Relaxed structures from a DFT study of an adlayer of NH on Al/Co-terminated CoAl(110)

They can include metastable forms and reference structures, such as a clean host or a free molecule. Learned potentials proposed many of the starting structures, and made any amorphous part.

A slab (Al32Co32H13N13), relaxed in rev-vdW-DF2 with the first 32 atoms held:
90
Lattice="9.8332 0 0 -3.2777 9.2708 0 0 0 22.5" pbc="T T F"
Al 0 0 6
Co 2.458 0 6
Al 4.917 0 6
Co 7.375 0 6
Co -0.819 2.318 6
Al 1.639 2.318 6
Co 4.097 2.318 6
Al 6.555 2.318 6
Al -1.639 4.635 6
Co 0.819 4.635 6
Al 3.278 4.635 6
Co 5.736 4.635 6
Co -2.458 6.953 6
Al 0 6.953 6
Co 2.458 6.953 6
Al 4.917 6.953 6
Co 0.819 1.159 8.007
Al 3.278 1.159 8.007
Co 5.736 1.159 8.007
Al 8.194 1.159 8.007
Al 0 3.477 8.007
Co 2.458 3.477 8.007
Al 4.917 3.477 8.007
Co 7.375 3.477 8.007
Co -0.819 5.794 8.007
Al 1.639 5.794 8.007
Co 4.097 5.794 8.007
Al 6.555 5.794 8.007
Al -1.639 8.112 8.007
Co 0.819 8.112 8.007
Al 3.278 8.112 8.007
Co 5.736 8.112 8.007
Al -1.641 4.65 9.861
Al -0.003 0.058 9.97
Co 2.392 0.085 10.02
Al 6.593 2.277 9.982
Al 1.641 2.352 10.05
Al 3.248 4.59 9.994
Co 5.684 4.635 10.002
Al 0.018 6.927 9.982
Co 2.446 6.911 10.043
Co -2.476 7.017 10.036
Al 4.908 6.953 9.95
Co 4.13 9.259 9.997
Co -0.806 2.338 10.103
Co 4.128 2.276 10.109
Co 0.825 4.627 10.111
Al 1.676 9.22 10.062
N -0.276 9.069 11.799
Co 7.54 3.717 11.852
Co -0.929 5.59 11.86
Al 6.456 5.831 11.916
Al 5.16 3.421 11.966
Co 3.852 5.587 12.043
Al 3.555 7.896 12.002
Co 5.835 8.434 12.008
Co 5.924 0.827 12.102
Co 0.757 1.24 12.196
Co 2.459 3.447 12.209
Al -1.563 7.759 12.187
Al 8.154 1.51 12.296
Al 1.368 5.748 12.341
Co 1.236 8.11 12.413
Al 3.731 1.369 12.482
Al -0.013 3.534 12.534
H 2.462 0.066 12.67
N 5.202 6.771 12.815
N 6.51 2.498 12.912
N 4.276 9.226 13.046
N 7.625 5.066 13.141
N -0.129 6.885 13.095
N 3.973 4.073 13.193
N 2.605 6.832 13.174
N -2.624 8.87 13.206
N 2.182 1.893 13.265
N -0.449 2.058 13.535
N 1.301 4.346 13.519
N 4.791 0.309 13.566
H 5.129 6.836 13.836
H 6.514 2.577 13.937
H 7.801 4.931 14.143
H -0.162 6.642 14.092
H 4.276 9.158 14.073
H 1.928 2.109 14.233
H 3.836 4.184 14.203
H 2.735 6.803 14.19
H -2.86 8.982 14.198
H 5.295 0.218 14.453
H -0.196 1.813 14.494
H 1.62 4.217 14.479

A slab (Al32Co32H13N13), relaxed in rev-vdW-DF2 with the first 32 atoms held:
90
Lattice="9.8332 0 0 -3.2777 9.2708 0 0 0 22.5" pbc="T T F"
Al 0 0 6
Co 2.458 0 6
Al 4.917 0 6
Co 7.375 0 6
Co -0.819 2.318 6
Al 1.639 2.318 6
Co 4.097 2.318 6
Al 6.555 2.318 6
Al -1.639 4.635 6
Co 0.819 4.635 6
Al 3.278 4.635 6
Co 5.736 4.635 6
Co -2.458 6.953 6
Al 0 6.953 6
Co 2.458 6.953 6
Al 4.917 6.953 6
Co 0.819 1.159 8.007
Al 3.278 1.159 8.007
Co 5.736 1.159 8.007
Al 8.194 1.159 8.007
Al 0 3.477 8.007
Co 2.458 3.477 8.007
Al 4.917 3.477 8.007
Co 7.375 3.477 8.007
Co -0.819 5.794 8.007
Al 1.639 5.794 8.007
Co 4.097 5.794 8.007
Al 6.555 5.794 8.007
Al -1.639 8.112 8.007
Co 0.819 8.112 8.007
Al 3.278 8.112 8.007
Co 5.736 8.112 8.007
Al -1.64 4.649 9.861
Al -0.002 0.057 9.971
Co 2.393 0.084 10.02
Al 6.593 2.277 9.982
Al 1.641 2.352 10.05
Al 3.248 4.59 9.994
Co 5.685 4.635 10.002
Al 0.019 6.926 9.982
Co 2.446 6.911 10.043
Co -2.476 7.017 10.036
Al 4.908 6.952 9.95
Co 4.131 9.259 9.998
Co -0.806 2.337 10.104
Co 4.128 2.276 10.109
Co 0.825 4.627 10.111
Al 1.677 9.22 10.062
N -0.275 9.069 11.799
Co 7.539 3.716 11.852
Co -0.929 5.591 11.86
Al 6.456 5.831 11.916
Al 5.16 3.421 11.966
Co 3.852 5.587 12.045
Al 3.555 7.897 12.002
Co 5.836 8.434 12.008
Co 5.924 0.827 12.102
Co 0.757 1.24 12.196
Co 2.459 3.447 12.208
Al -1.563 7.76 12.185
Al 8.154 1.509 12.298
Al 1.368 5.749 12.343
Co 1.237 8.11 12.411
Al 3.731 1.37 12.482
Al -0.013 3.534 12.532
H 2.465 0.064 12.671
N 5.203 6.77 12.816
N 6.51 2.498 12.913
N 4.277 9.226 13.048
N 7.627 5.065 13.142
N -0.129 6.885 13.094
N 3.973 4.072 13.194
N 2.606 6.833 13.175
N -2.623 8.87 13.206
N 2.182 1.893 13.263
N -0.448 2.059 13.536
N 1.301 4.346 13.518
N 4.791 0.307 13.565
H 5.13 6.835 13.837
H 6.513 2.578 13.937
H 7.801 4.932 14.144
H -0.162 6.644 14.091
H 4.276 9.156 14.074
H 1.928 2.109 14.232
H 3.835 4.181 14.203
H 2.737 6.804 14.191
H -2.857 8.984 14.198
H 5.294 0.215 14.452
H -0.194 1.816 14.494
H 1.619 4.212 14.478

A slab (Al32Co32H13N13), relaxed in rev-vdW-DF2 with the first 32 atoms held:
90
Lattice="9.8332 0 0 -3.2777 9.2708 0 0 0 22.5" pbc="T T F"
Al 0 0 6
Co 2.458 0 6
Al 4.917 0 6
Co 7.375 0 6
Co -0.819 2.318 6
Al 1.639 2.318 6
Co 4.097 2.318 6
Al 6.555 2.318 6
Al -1.639 4.635 6
Co 0.819 4.635 6
Al 3.278 4.635 6
Co 5.736 4.635 6
Co -2.458 6.953 6
Al 0 6.953 6
Co 2.458 6.953 6
Al 4.917 6.953 6
Co 0.819 1.159 8.007
Al 3.278 1.159 8.007
Co 5.736 1.159 8.007
Al 8.194 1.159 8.007
Al 0 3.477 8.007
Co 2.458 3.477 8.007
Al 4.917 3.477 8.007
Co 7.375 3.477 8.007
Co -0.819 5.794 8.007
Al 1.639 5.794 8.007
Co 4.097 5.794 8.007
Al 6.555 5.794 8.007
Al -1.639 8.112 8.007
Co 0.819 8.112 8.007
Al 3.278 8.112 8.007
Co 5.736 8.112 8.007
Al 3.262 4.572 9.931
Al -1.624 4.7 9.925
Co 7.373 0.001 10.01
Al -0.011 0.058 10.021
Al 6.57 2.295 9.964
Co 8.986 2.346 10.031
Co 0.818 4.636 10.012
Co 5.738 4.639 9.975
Co 2.485 6.923 10.032
Al 0.002 6.952 10.037
Al 4.9 6.975 9.966
Al 1.65 9.215 10.032
Co -0.814 9.265 10.035
Co 4.103 2.249 10.114
Al 1.637 2.319 10.051
Co -2.468 7.024 10.115
Al 5.13 3.405 11.932
Co 7.547 3.82 11.93
Co 3.921 5.446 11.941
Al 6.349 5.874 11.946
Co 5.766 0.841 12.05
Co 5.699 8.444 12.035
N 2.464 0.055 12.066
Al -0.018 3.419 12.058
Co 2.37 3.528 12.121
Co -0.75 5.751 12.106
Al 1.649 5.859 12.054
Al 8.051 1.503 12.187
Al 3.421 7.774 12.183
Al -1.875 7.835 12.435
Al 3.526 1.503 12.548
Co 0.846 8.134 12.523
Co 0.816 1.173 12.56
N 6.469 2.518 12.867
N 5.003 6.761 12.866
N 7.376 0.002 12.983
N 0.797 4.653 13.122
H -0.782 9.234 13.106
N 3.909 4.039 13.17
N 7.565 5.211 13.168
N -0.565 2.189 13.368
N 2.193 7.094 13.357
N -0.468 7.155 13.418
N 4.636 0.378 13.503
N 2.087 2.155 13.488
N -2.985 8.895 13.474
H 6.441 2.565 13.894
H 5.033 6.724 13.893
H 7.382 0.002 14.014
H 0.792 4.666 14.148
H 3.81 4.19 14.18
H 7.677 5.055 14.176
H -0.261 6.729 14.325
H 5.148 0.221 14.377
H -0.5 2.337 14.377
H 1.831 2.621 14.361
H 2.103 6.965 14.368
H 6.351 9.019 14.361

A slab (Al32Co32H13N13), relaxed in rev-vdW-DF2 with the first 32 atoms held:
90
Lattice="9.8332 0 0 -3.2777 9.2708 0 0 0 22.5" pbc="T T F"
Al 0 0 6
Co 2.458 0 6
Al 4.917 0 6
Co 7.375 0 6
Co -0.819 2.318 6
Al 1.639 2.318 6
Co 4.097 2.318 6
Al 6.555 2.318 6
Al -1.639 4.635 6
Co 0.819 4.635 6
Al 3.278 4.635 6
Co 5.736 4.635 6
Co -2.458 6.953 6
Al 0 6.953 6
Co 2.458 6.953 6
Al 4.917 6.953 6
Co 0.819 1.159 8.007
Al 3.278 1.159 8.007
Co 5.736 1.159 8.007
Al 8.194 1.159 8.007
Al 0 3.477 8.007
Co 2.458 3.477 8.007
Al 4.917 3.477 8.007
Co 7.375 3.477 8.007
Co -0.819 5.794 8.007
Al 1.639 5.794 8.007
Co 4.097 5.794 8.007
Al 6.555 5.794 8.007
Al -1.639 8.112 8.007
Co 0.819 8.112 8.007
Al 3.278 8.112 8.007
Co 5.736 8.112 8.007
Al 1.638 2.332 9.861
Al 4.92 0.034 10.049
Al 6.526 2.272 9.994
Co 8.962 2.317 10.003
Al 3.296 4.609 9.983
Co 5.723 4.593 10.044
Al 8.185 4.635 9.95
Co 0.802 4.699 10.036
Co -2.425 6.941 9.998
Al -0.002 7.01 9.971
Co 2.393 7.037 10.019
Al -3.24 9.23 9.982
Co 2.472 0.019 10.103
Co 4.103 2.309 10.111
Al 4.955 6.902 10.062
Co 4.129 9.229 10.109
N 3.002 6.75 11.799
Co 0.984 1.399 11.852
Co 2.348 3.272 11.86
Al -0.1 3.512 11.916
Al 8.437 1.102 11.967
Co 7.13 3.268 12.044
Al 6.834 5.579 12.003
Co -0.719 6.116 12.008
Co 5.925 7.779 12.102
Co 5.738 1.129 12.208
Al 1.715 5.441 12.187
Co 0.759 8.192 12.195
Al 4.646 3.431 12.343
Al -1.679 8.461 12.296
Co 4.515 5.792 12.411
Al 3.266 1.215 12.528
Al 3.732 8.321 12.482
H 2.464 7.016 12.67
N -1.352 4.453 12.815
N -0.045 0.179 12.912
N -2.278 6.908 13.048
N 1.07 2.748 13.142
N 3.15 4.567 13.095
N 7.251 1.755 13.194
N 5.884 4.514 13.175
N 0.656 6.551 13.207
N 2.183 8.845 13.264
N 4.579 2.026 13.516
N -0.448 9.012 13.533
N 4.792 7.259 13.566
H -1.425 4.518 13.836
H -0.041 0.258 13.937
H 1.247 2.613 14.144
H 3.117 4.325 14.092
H -2.278 6.84 14.074
H 7.113 1.864 14.204
H 6.014 4.485 14.191
H 0.421 6.666 14.199
H 1.928 9.06 14.232
H 4.894 1.893 14.478
H 5.294 7.168 14.453
H -0.195 8.771 14.492

A slab (Al32Co32H14N14), relaxed in rev-vdW-DF2 with the first 32 atoms held:
92
Lattice="9.8332 0 0 -3.2777 9.2708 0 0 0 22.5" pbc="T T F"
Al 0 0 6
Co 2.458 0 6
Al 4.917 0 6
Co 7.375 0 6
Co -0.819 2.318 6
Al 1.639 2.318 6
Co 4.097 2.318 6
Al 6.555 2.318 6
Al -1.639 4.635 6
Co 0.819 4.635 6
Al 3.278 4.635 6
Co 5.736 4.635 6
Co -2.458 6.953 6
Al 0 6.953 6
Co 2.458 6.953 6
Al 4.917 6.953 6
Co 0.819 1.159 8.007
Al 3.278 1.159 8.007
Co 5.736 1.159 8.007
Al 8.194 1.159 8.007
Al 0 3.477 8.007
Co 2.458 3.477 8.007
Al 4.917 3.477 8.007
Co 7.375 3.477 8.007
Co -0.819 5.794 8.007
Al 1.639 5.794 8.007
Co 4.097 5.794 8.007
Al 6.555 5.794 8.007
Al -1.639 8.112 8.007
Co 0.819 8.112 8.007
Al 3.278 8.112 8.007
Co 5.736 8.112 8.007
Al 6.502 2.355 9.88
Al 4.866 0 9.996
Al 9.822 0.008 9.96
Co -0.812 2.347 9.996
Al 1.636 2.28 10.034
Co 0.793 4.56 9.982
Al 3.349 4.585 10.044
Al -1.656 4.683 9.996
Al 0.005 6.95 9.969
Co 2.521 7.003 9.982
Al 4.951 6.968 10.034
Co 4.072 9.254 9.997
Co 4.056 2.246 10.062
Co 5.79 4.699 10.062
Co -2.439 6.978 10.159
Co -0.837 9.245 10.159
Al 8.025 1.279 11.812
Al 1.827 5.661 11.789
Co 5.708 1.498 11.904
Co 7.046 3.39 11.904
Co -0.523 5.822 12.016
Co 0.891 7.822 12.016
Co 0.761 1.041 12.07
N 3.509 4.472 12.071
Co 5.827 8.206 12.07
Al -0.415 3.514 12.157
Al 3.104 8.491 12.157
Co 2.012 3.205 12.292
Co 4.204 6.306 12.292
Al -1.535 8.038 12.425
Al 3.334 1.172 12.539
Al 6.562 5.737 12.538
N 4.834 0.133 12.955
N 0.827 4.734 12.997
H 3.157 4.721 13.029
N 8.041 4.668 12.955
N 2.368 6.913 12.997
N 9.1 0.518 13.052
N 0.604 2.428 13.22
N 4.468 7.893 13.22
Al 4.774 3.578 13.309
N -0.216 7.105 13.298
N 1.947 0.308 13.376
N 6.285 2.509 13.381
N 6.914 7.332 13.376
N 3.276 2.644 13.777
N 5.155 5.301 13.777
H 4.956 0.072 13.976
H 8.14 4.573 13.976
H 0.817 4.852 14.018
H 2.254 6.882 14.018
H 9.239 0.421 14.064
H 6.842 2.115 14.151
H 0.819 2.252 14.208
H 0.126 6.863 14.237
H 4.705 7.747 14.208
H 1.615 0.423 14.338
H 6.694 7.608 14.337
H 2.882 2.385 14.683
H 5.27 5.758 14.683

A slab (Al32Co32H14N14), relaxed in rev-vdW-DF2 with the first 32 atoms held:
92
Lattice="9.8332 0 0 -3.2777 9.2708 0 0 0 22.5" pbc="T T F"
Al 0 0 6
Co 2.458 0 6
Al 4.917 0 6
Co 7.375 0 6
Co -0.819 2.318 6
Al 1.639 2.318 6
Co 4.097 2.318 6
Al 6.555 2.318 6
Al -1.639 4.635 6
Co 0.819 4.635 6
Al 3.278 4.635 6
Co 5.736 4.635 6
Co -2.458 6.953 6
Al 0 6.953 6
Co 2.458 6.953 6
Al 4.917 6.953 6
Co 0.819 1.159 8.007
Al 3.278 1.159 8.007
Co 5.736 1.159 8.007
Al 8.194 1.159 8.007
Al 0 3.477 8.007
Co 2.458 3.477 8.007
Al 4.917 3.477 8.007
Co 7.375 3.477 8.007
Co -0.819 5.794 8.007
Al 1.639 5.794 8.007
Co 4.097 5.794 8.007
Al 6.555 5.794 8.007
Al -1.639 8.112 8.007
Co 0.819 8.112 8.007
Al 3.278 8.112 8.007
Co 5.736 8.112 8.007
Co 0.778 4.578 9.943
Al 3.28 4.628 9.932
Al 4.922 6.995 9.944
Co 7.344 0.037 10.034
Al 9.815 0.013 9.967
Al 1.698 2.279 10.032
Co 4.14 2.317 9.977
Al 6.596 2.399 9.964
Al -0.042 6.891 9.977
Co 2.466 6.994 9.97
Al 1.571 9.263 9.964
Co -0.762 2.362 10.121
Al 8.141 4.632 10.088
Co 7.369 6.93 10.14
Co -0.847 9.22 10.147
Co 5.679 4.679 10.202
Co 5.732 1.345 11.837
Al 1.764 5.411 11.839
Al 8.087 1.262 12.033
Co 4.01 6.242 11.991
Co 0.859 7.646 11.987
Co 5.815 8.08 12.005
Co 0.745 0.977 12.133
Co 1.133 3.263 12.146
Al 3.047 8.406 12.079
Al 4.394 3.815 12.232
Co -0.571 5.543 12.182
Al 3.265 1.182 12.256
Co 7.001 3.299 12.342
Al 6.416 5.671 12.444
Al -1.557 7.945 12.411
N 4.744 0.032 12.842
N 2.884 2.972 12.875
N 2.332 6.734 12.928
N 9.212 0.249 13.059
N 5.472 2.604 13.094
N 4.402 7.754 13.095
N 2.065 0.239 13.318
N 7.874 4.76 13.311
N -0.27 6.995 13.282
N 6.86 7.22 13.339
N 0.639 4.65 13.381
N 4.838 5.196 13.389
N 0.626 2.212 13.556
N 7.763 2.202 13.738
Al -0.736 3.426 13.826
H 4.745 0.009 13.874
H 2.869 3.126 13.897
H 2.378 6.805 13.952
H 9.311 0.153 14.077
H 5.441 2.39 14.102
H 1.224 5.141 14.067
H 4.627 7.488 14.06
H 1.406 2.073 14.207
H 7.614 5.255 14.18
H 0.081 6.819 14.232
H 1.798 0.304 14.304
H 4.506 5.434 14.328
H 6.584 7.499 14.285
H 7.109 1.746 14.373
